Relaxed structures: Fm-3m CaO(100) on P-3m1 BaMg2Bi2(0001)

9 cells of CaO(100) on 5 of BaMg2Bi2(0001), with [001] along [11-20]; the film is strained by +1.4% and −2.4% in the plane and +0.5% along its normal. The learned potential PET-MAD placed the film on the substrate, for up to three pairs of terminations. DFT then relaxed up to 6 Å on each side of the interface, with the rest of the substrate held and the rest of the film rigid, and the same atoms of each slab alone.

The interface (15 Ba, 30 Bi, 72 Ca, 30 Mg and 72 O atoms), relaxed in r2SCAN+rVV10:
219
Lattice="4.8605 0 0 -2.4302 21.0465 0 0 0 56" pbc="T T F"
Mg 2.427 1.406 7.059
Mg -0.003 5.615 7.059
Mg 2.427 9.824 7.059
Mg -0.003 14.034 7.059
Mg 2.427 18.243 7.059
Bi -0.001 2.807 7.612
Bi 2.43 7.017 7.612
Bi -0.001 11.226 7.612
Bi 2.43 15.435 7.612
Bi -0.001 19.645 7.612
Ba 0.003 0.004 9.912
Ba 2.433 4.213 9.912
Ba 0.003 8.422 9.912
Ba 2.433 12.632 9.912
Ba 0.003 16.841 9.912
Bi 2.43 1.403 12.115
Bi 0 5.612 12.115
Bi 2.43 9.822 12.115
Bi 0 14.031 12.115
Bi 2.43 18.24 12.115
Mg 0 2.806 13.047
Mg 2.43 7.015 13.047
Mg 0 11.225 13.047
Mg 2.43 15.434 13.047
Mg 0 19.643 13.047
Mg 2.43 1.403 15.062
Mg 0 5.612 15.062
Mg 2.43 9.822 15.062
Mg 0 14.031 15.062
Mg 2.43 18.24 15.062
Bi 0 2.806 15.994
Bi 2.43 7.015 15.994
Bi 0 11.225 15.994
Bi 2.43 15.434 15.994
Bi 0 19.643 15.994
Ba 0 0 18.178
Ba 2.43 4.209 18.178
Ba 0 8.419 18.178
Ba 2.43 12.628 18.178
Ba 0 16.837 18.178
Bi 2.43 1.403 20.363
Bi 0 5.612 20.363
Bi 2.43 9.822 20.363
Bi 0 14.031 20.363
Bi 2.43 18.24 20.363
Mg 0 2.806 21.295
Mg 2.43 7.015 21.295
Mg 0 11.225 21.295
Mg 2.43 15.434 21.295
Mg 0 19.643 21.295
Mg 2.43 1.403 23.31
Mg 0 5.612 23.31
Mg 2.43 9.822 23.31
Mg 0 14.031 23.31
Mg 2.43 18.24 23.31
Bi 0 2.806 24.242
Bi 2.43 7.015 24.242
Bi 0 11.225 24.242
Bi 2.43 15.434 24.242
Bi 0 19.643 24.242
Ba -0.003 0.024 26.432
Ba 2.429 4.169 26.375
Ba 2.427 12.584 26.407
Ba -0.001 16.826 26.447
Ba -0.002 8.51 26.459
Bi -0.007 14.023 28.519
Bi 2.424 1.471 28.636
Bi -0.001 5.514 28.663
Mg 2.429 7 28.93
Bi 2.424 9.899 28.877
Bi 2.428 18.103 28.868
Mg -0.002 19.693 29.005
Mg -0.009 2.667 29.735
Mg -0.009 11.472 29.749
Mg 2.422 14.736 29.79
O -0.011 2.565 31.749
O -0.012 11.796 31.783
O 2.419 14.338 31.765
Ca 2.418 2.526 32.039
Ca 2.419 11.748 32.018
Ca -0.011 14.324 31.993
Ca -0.012 0.124 32.069
Ca -0.013 4.968 32.08
Ca -0.012 9.414 32.152
Ca 2.418 16.744 32.167
Ca -0.013 18.901 32.239
O 2.416 0.169 32.251
O 2.418 4.87 32.255
O -0.014 7.209 32.336
Ca 2.416 7.205 32.255
O -0.013 16.574 32.291
O 2.415 9.528 32.369
O 2.415 18.954 32.389
O 2.417 11.941 34.426
O -0.013 14.184 34.43
O -0.013 0.249 34.53
Ca 2.418 0.209 34.53
Ca -0.013 2.543 34.532
O 2.417 2.532 34.488
O -0.013 4.843 34.542
Ca 2.418 4.857 34.533
Ca -0.012 11.879 34.495
Ca 2.418 14.245 34.491
Ca -0.013 7.193 34.595
O 2.417 7.209 34.593
Ca 2.418 9.548 34.581
O -0.013 9.586 34.56
O 2.417 16.538 34.554
Ca -0.012 16.568 34.555
O -0.013 18.899 34.596
Ca 2.417 18.938 34.608
Ca -0.013 0.199 36.941
O 2.417 0.199 36.941
O -0.013 2.538 36.941
Ca 2.417 2.538 36.941
Ca -0.013 4.876 36.941
O 2.417 4.876 36.941
O -0.013 7.215 36.941
Ca 2.417 7.215 36.941
Ca -0.013 9.553 36.941
O 2.417 9.553 36.941
O -0.013 11.892 36.941
Ca 2.417 11.892 36.941
Ca -0.013 14.23 36.941
O 2.417 14.23 36.941
O -0.013 16.569 36.941
Ca 2.417 16.569 36.941
Ca -0.013 18.907 36.941
O 2.417 18.907 36.941
O -0.013 0.199 39.35
Ca 2.417 0.199 39.35
Ca -0.013 2.538 39.35
O 2.417 2.538 39.35
O -0.013 4.876 39.35
Ca 2.417 4.876 39.35
Ca -0.013 7.215 39.35
O 2.417 7.215 39.35
O -0.013 9.553 39.35
Ca 2.417 9.553 39.35
Ca -0.013 11.892 39.35
O 2.417 11.892 39.35
O -0.013 14.23 39.35
Ca 2.417 14.23 39.35
Ca -0.013 16.569 39.35
O 2.417 16.569 39.35
O -0.013 18.907 39.35
Ca 2.417 18.907 39.35
Ca -0.013 0.199 41.759
O 2.417 0.199 41.759
O -0.013 2.538 41.759
Ca 2.417 2.538 41.759
Ca -0.013 4.876 41.759
O 2.417 4.876 41.759
O -0.013 7.215 41.759
Ca 2.417 7.215 41.759
Ca -0.013 9.553 41.759
O 2.417 9.553 41.759
O -0.013 11.892 41.759
Ca 2.417 11.892 41.759
Ca -0.013 14.23 41.759
O 2.417 14.23 41.759
O -0.013 16.569 41.759
Ca 2.417 16.569 41.759
Ca -0.013 18.907 41.759
O 2.417 18.907 41.759
O -0.013 0.199 44.169
Ca 2.417 0.199 44.169
Ca -0.013 2.538 44.169
O 2.417 2.538 44.169
O -0.013 4.876 44.169
Ca 2.417 4.876 44.169
Ca -0.013 7.215 44.169
O 2.417 7.215 44.169
O -0.013 9.553 44.169
Ca 2.417 9.553 44.169
Ca -0.013 11.892 44.169
O 2.417 11.892 44.169
O -0.013 14.23 44.169
Ca 2.417 14.23 44.169
Ca -0.013 16.569 44.169
O 2.417 16.569 44.169
O -0.013 18.907 44.169
Ca 2.417 18.907 44.169
Ca -0.011 0.198 46.566
O 2.416 0.199 46.555
O -0.015 2.537 46.555
Ca 2.42 2.536 46.566
Ca -0.011 4.875 46.566
O 2.416 4.876 46.555
O -0.015 7.214 46.555
Ca 2.42 7.213 46.566
Ca -0.01 9.552 46.566
O 2.416 9.553 46.555
O -0.015 11.891 46.555
Ca 2.42 11.89 46.566
Ca -0.01 14.229 46.566
O 2.416 14.23 46.555
O -0.015 16.568 46.555
Ca 2.42 16.567 46.566
Ca -0.011 18.906 46.566
O 2.416 18.907 46.555
O -0.014 0.196 48.907
Ca 2.418 0.197 48.94
Ca -0.012 2.535 48.94
O 2.417 2.535 48.907
O -0.014 4.873 48.907
Ca 2.418 4.873 48.94
Ca -0.012 7.212 48.94
O 2.417 7.212 48.907
O -0.014 9.55 48.907
Ca 2.418 9.55 48.94
Ca -0.012 11.889 48.94
O 2.417 11.889 48.907
O -0.014 14.227 48.907
Ca 2.418 14.227 48.94
Ca -0.012 16.566 48.94
O 2.417 16.566 48.907
O -0.014 18.904 48.907
Ca 2.418 18.904 48.94

The strained slab of Fm-3m CaO(100) alone (72 Ca and 72 O atoms), relaxed in r2SCAN+rVV10:
144
Lattice="4.8605 0 0 -2.4302 21.0465 0 0 0 30.24" pbc="T T F"
Ca -0.013 0.202 6.745
Ca 2.417 2.54 6.745
Ca -0.013 4.879 6.745
Ca 2.417 7.217 6.745
Ca -0.013 9.556 6.745
Ca 2.417 11.894 6.745
Ca -0.013 14.233 6.745
Ca 2.417 16.571 6.745
Ca -0.013 18.91 6.745
O 2.416 0.202 6.767
O -0.014 2.54 6.767
O 2.416 4.879 6.768
O -0.014 7.217 6.767
O 2.416 9.556 6.767
O -0.014 11.894 6.767
O 2.416 14.233 6.767
O -0.014 16.571 6.767
O 2.416 18.91 6.767
O -0.014 0.202 9.104
Ca 2.416 0.202 9.114
Ca -0.014 2.541 9.114
O 2.416 2.541 9.104
O -0.014 4.879 9.104
Ca 2.416 4.879 9.114
Ca -0.014 7.218 9.114
O 2.416 7.218 9.104
O -0.014 9.556 9.104
Ca 2.417 9.556 9.114
Ca -0.014 11.895 9.114
O 2.416 11.895 9.104
O -0.014 14.233 9.104
Ca 2.416 14.233 9.114
Ca -0.014 16.572 9.113
O 2.416 16.572 9.103
O -0.014 18.91 9.103
Ca 2.416 18.91 9.113
Ca -0.014 0.203 11.508
O 2.416 0.203 11.508
O -0.014 2.541 11.508
Ca 2.416 2.541 11.508
Ca -0.014 4.88 11.508
O 2.416 4.88 11.508
O -0.014 7.218 11.508
Ca 2.416 7.218 11.508
Ca -0.014 9.557 11.508
O 2.416 9.557 11.508
O -0.014 11.895 11.508
Ca 2.416 11.895 11.508
Ca -0.014 14.234 11.508
O 2.416 14.234 11.508
O -0.014 16.572 11.508
Ca 2.416 16.572 11.508
Ca -0.014 18.911 11.508
O 2.416 18.911 11.508
O -0.014 0.203 13.917
Ca 2.416 0.203 13.917
Ca -0.014 2.541 13.917
O 2.416 2.541 13.917
O -0.014 4.88 13.917
Ca 2.416 4.88 13.917
Ca -0.014 7.218 13.917
O 2.416 7.218 13.917
O -0.014 9.557 13.917
Ca 2.416 9.557 13.917
Ca -0.014 11.895 13.917
O 2.416 11.895 13.917
O -0.014 14.234 13.917
Ca 2.416 14.234 13.917
Ca -0.014 16.572 13.917
O 2.416 16.572 13.917
O -0.014 18.911 13.917
Ca 2.416 18.911 13.917
Ca -0.014 0.203 16.326
O 2.416 0.203 16.326
O -0.014 2.541 16.326
Ca 2.416 2.541 16.326
Ca -0.014 4.88 16.326
O 2.416 4.88 16.326
O -0.014 7.218 16.326
Ca 2.416 7.218 16.326
Ca -0.014 9.557 16.326
O 2.416 9.557 16.326
O -0.014 11.895 16.326
Ca 2.416 11.895 16.326
Ca -0.014 14.234 16.326
O 2.416 14.234 16.326
O -0.014 16.572 16.326
Ca 2.416 16.572 16.326
Ca -0.014 18.911 16.326
O 2.416 18.911 16.326
O -0.014 0.203 18.736
Ca 2.416 0.203 18.736
Ca -0.014 2.541 18.736
O 2.416 2.541 18.736
O -0.014 4.88 18.736
Ca 2.416 4.88 18.736
Ca -0.014 7.218 18.736
O 2.416 7.218 18.736
O -0.014 9.557 18.736
Ca 2.416 9.557 18.736
Ca -0.014 11.895 18.736
O 2.416 11.895 18.736
O -0.014 14.234 18.736
Ca 2.416 14.234 18.736
Ca -0.014 16.572 18.736
O 2.416 16.572 18.736
O -0.014 18.911 18.736
Ca 2.416 18.911 18.736
Ca -0.012 0.202 21.133
O 2.415 0.202 21.122
O -0.016 2.541 21.122
Ca 2.419 2.54 21.133
Ca -0.012 4.878 21.133
O 2.415 4.879 21.122
O -0.016 7.218 21.122
Ca 2.419 7.217 21.133
Ca -0.011 9.556 21.133
O 2.415 9.556 21.122
O -0.016 11.895 21.122
Ca 2.419 11.894 21.133
Ca -0.011 14.232 21.133
O 2.415 14.233 21.122
O -0.016 16.572 21.122
Ca 2.419 16.571 21.133
Ca -0.011 18.91 21.133
O 2.415 18.91 21.122
O -0.015 0.2 23.474
Ca 2.417 0.2 23.507
Ca -0.013 2.539 23.507
O 2.416 2.538 23.474
O -0.015 4.877 23.474
Ca 2.418 4.877 23.507
Ca -0.013 7.216 23.507
O 2.416 7.215 23.474
O -0.015 9.554 23.474
Ca 2.417 9.554 23.507
Ca -0.013 11.893 23.507
O 2.416 11.892 23.474
O -0.015 14.231 23.474
Ca 2.417 14.231 23.507
Ca -0.013 16.57 23.507
O 2.416 16.57 23.474
O -0.015 18.908 23.474
Ca 2.418 18.908 23.507
